Relaxed point defects in MoClSe (F-43m)

Each is one defect in a periodic cell, named by the atoms that it adds and removes. Nearby atoms may have rearranged, and its site needn't be the most stable one. Unless it was free, the lattice is the bulk crystal's, which may come from another functional.

One interstitial H atom (Cl16HMo16Se16, charge -1), loosely relaxed in r2SCAN+rVV10:
49
Lattice="0 9.9508 0 -9.9508 0 0 0 0 9.9508" pbc="T T T"
Mo -6.029 3.919 0.935
Mo -4.061 5.886 0.854
Mo -8.965 0.983 1.004
Mo -1.03 8.918 1.064
Cl -6.338 1.289 1.302
Se -3.642 3.548 1.282
Cl -8.659 3.611 1.302
Se -6.398 6.307 1.284
Se -1.394 1.358 1.395
Cl -1.416 6.304 1.433
Cl -3.643 8.532 1.433
Se -8.589 8.554 1.395
H -4.17 5.774 2.464
Cl -8.648 1.301 3.626
Se -3.615 1.379 3.584
Cl -6.341 3.607 3.584
Se -1.433 3.663 3.61
Se -8.569 6.333 3.584
Se -6.286 8.516 3.611
Cl -1.285 8.663 3.701
Mo -5.99 0.974 3.945
Mo -8.975 3.958 3.944
Mo -1.005 6.022 4.064
Mo -3.927 8.943 4.064
Cl -3.511 6.438 4.318
Mo -4.002 1.06 5.977
Mo -1.011 3.97 5.997
Mo -8.889 5.946 5.977
Mo -5.978 8.938 5.997
Cl -3.638 3.629 6.249
Cl -1.349 1.332 6.306
Se -6.398 1.365 6.319
Se -8.585 3.55 6.318
Cl -6.32 6.311 6.25
Cl -8.617 8.6 6.306
Se -1.267 6.357 6.454
Se -3.591 8.682 6.454
Se -3.658 6.291 8.368
Se -6.411 3.539 8.506
Se -8.613 1.335 8.563
Cl -3.675 1.31 8.606
Cl -1.352 3.609 8.602
Cl -8.638 6.274 8.607
Se -1.42 8.528 8.647
Cl -6.339 8.597 8.602
Mo -4.023 3.925 8.846
Mo -6.023 5.926 8.847
Mo -1.041 0.971 8.961
Mo -8.977 8.907 8.961

One interstitial H atom (Cl16HMo16Se16, atomic moments summing to 0.9 μB), loosely relaxed in r2SCAN+rVV10:
49
Lattice="0 9.9508 0 -9.9508 0 0 0 0 9.9508" pbc="T T T"
Mo -5.883 4.07 0.823
Mo -3.918 6.034 0.956
Mo -0.99 8.962 1.013
Mo -8.921 1.031 1.052
Se -3.538 3.651 1.283
Cl -1.292 6.336 1.309
Se -6.302 6.415 1.283
Cl -3.616 8.66 1.309
Cl -6.286 1.441 1.414
Se -1.364 1.391 1.389
Cl -8.51 3.667 1.414
Se -8.562 8.588 1.39
H -5.744 4.21 2.438
Se -3.648 1.425 3.608
Se -1.373 3.612 3.581
Se -8.527 6.305 3.608
Cl -3.624 6.328 3.596
Se -6.34 8.579 3.581
Cl -1.313 8.639 3.621
Cl -8.655 1.297 3.689
Mo -0.982 5.988 3.948
Mo -3.964 8.97 3.948
Mo -8.937 3.936 4.05
Mo -6.016 1.015 4.05
Cl -6.424 3.528 4.277
Mo -3.974 1.001 5.995
Mo -1.058 3.987 5.974
Mo -8.951 5.978 5.995
Mo -5.965 8.894 5.974
Cl -3.628 3.631 6.24
Cl -6.321 6.324 6.24
Cl -1.334 1.344 6.307
Se -1.384 6.376 6.325
Cl -8.608 8.618 6.307
Se -3.576 8.568 6.326
Se -6.364 1.275 6.444
Se -8.677 3.587 6.443
Se -6.288 3.665 8.341
Se -3.59 6.362 8.518
Cl -3.624 1.335 8.609
Se -8.539 1.413 8.63
Cl -1.316 3.66 8.602
Cl -8.617 6.328 8.609
Cl -6.292 8.636 8.601
Se -1.354 8.598 8.579
Mo -3.921 3.963 8.837
Mo -5.988 6.032 8.836
Mo -0.98 1.03 8.955
Mo -8.922 8.972 8.955

One interstitial H atom (Cl32HMo32Se32, charge +1), relaxed in r2SCAN+rVV10:
97
Lattice="-9.9508 0 9.9508 0 9.9508 9.9508 -9.9508 9.9508 0" pbc="T T T"
H -9.951 9.949 0.001
Se -1.383 1.386 1.384
Se -3.598 3.601 1.379
Se -6.349 6.352 1.377
Se -8.564 8.568 1.386
Se -3.601 1.378 3.6
Cl -6.306 3.641 3.645
Se -1.379 3.602 3.598
Cl -3.639 6.308 3.641
Se -8.574 6.352 3.6
Cl -11.276 8.622 3.638
Se -6.351 8.574 3.598
Cl -8.62 11.278 3.633
Mo -8.938 5.986 5.985
Mo -5.985 8.939 5.985
Mo -13.916 10.963 5.985
Mo -10.962 13.917 5.985
Se -6.35 1.379 6.35
Cl -3.645 3.642 6.305
Cl -6.309 6.307 6.31
Se -1.377 6.352 6.35
Cl -8.618 8.616 6.305
Cl -11.286 11.284 6.308
Se -8.571 3.601 6.352
Se -11.324 6.354 6.352
Se -13.546 8.577 6.355
Se -3.599 8.574 6.352
Se -6.352 11.327 6.352
Se -8.575 13.549 6.355
Se -8.567 1.386 8.567
Cl -11.276 3.634 8.625
Se -6.352 3.602 8.571
Cl -8.614 6.306 8.615
Se -13.549 6.354 8.577
Se -3.601 6.352 8.573
Cl -16.264 8.622 8.625
Se -11.328 8.576 8.573
Cl -6.305 8.616 8.619
Se -1.385 8.568 8.565
Cl -13.592 11.285 8.615
Se -8.576 11.328 8.575
Cl -3.631 11.278 8.622
Se -6.354 13.55 8.574
Cl -11.283 13.594 8.619
Cl -8.62 16.267 8.621
Mo -5.985 5.986 8.939
Mo -8.943 8.943 8.944
Mo -10.959 10.96 8.943
Mo -13.916 13.917 8.94
Mo -13.916 5.986 10.963
Mo -10.958 8.943 10.959
Mo -18.862 10.991 10.991
Mo -8.942 10.959 10.959
Mo -15.932 13.921 10.955
Mo -5.985 13.917 10.962
Mo -13.92 15.933 10.956
Mo -10.99 18.862 10.991
Cl -8.625 3.635 11.276
Cl -11.285 6.306 11.286
Se -6.352 6.355 11.324
Cl -13.596 8.617 11.282
Se -8.573 8.575 11.329
Cl -3.637 8.623 11.276
Cl -16.268 11.278 11.28
Se -11.326 11.328 11.326
Cl -6.307 11.284 11.286
Se -13.546 13.549 11.327
Cl -8.618 13.595 11.283
Cl -11.279 16.266 11.28
Se -8.578 6.354 13.549
Se -6.354 8.578 13.546
Se -13.55 11.327 13.549
Se -11.326 13.55 13.547
Cl -11.283 8.616 13.597
Cl -8.614 11.284 13.593
Cl -16.263 13.586 13.59
Cl -13.585 16.264 13.586
Mo -10.963 5.986 13.916
Mo -13.916 8.94 13.917
Mo -15.932 10.956 13.92
Mo -5.985 10.963 13.916
Mo -18.897 13.921 13.921
Mo -8.939 13.917 13.917
Mo -10.956 15.933 13.92
Mo -13.92 18.897 13.921
Mo -13.92 10.956 15.932
Mo -10.955 13.921 15.932
Mo -18.896 15.933 15.932
Mo -15.932 18.896 15.932
Cl -8.625 8.623 16.263
Cl -11.279 11.277 16.269
Cl -13.589 13.587 16.263
Cl -16.265 16.263 16.266
Mo -10.99 10.991 18.862
Mo -13.92 13.921 18.898
Mo -15.932 15.933 18.896
Mo -18.861 18.862 18.861
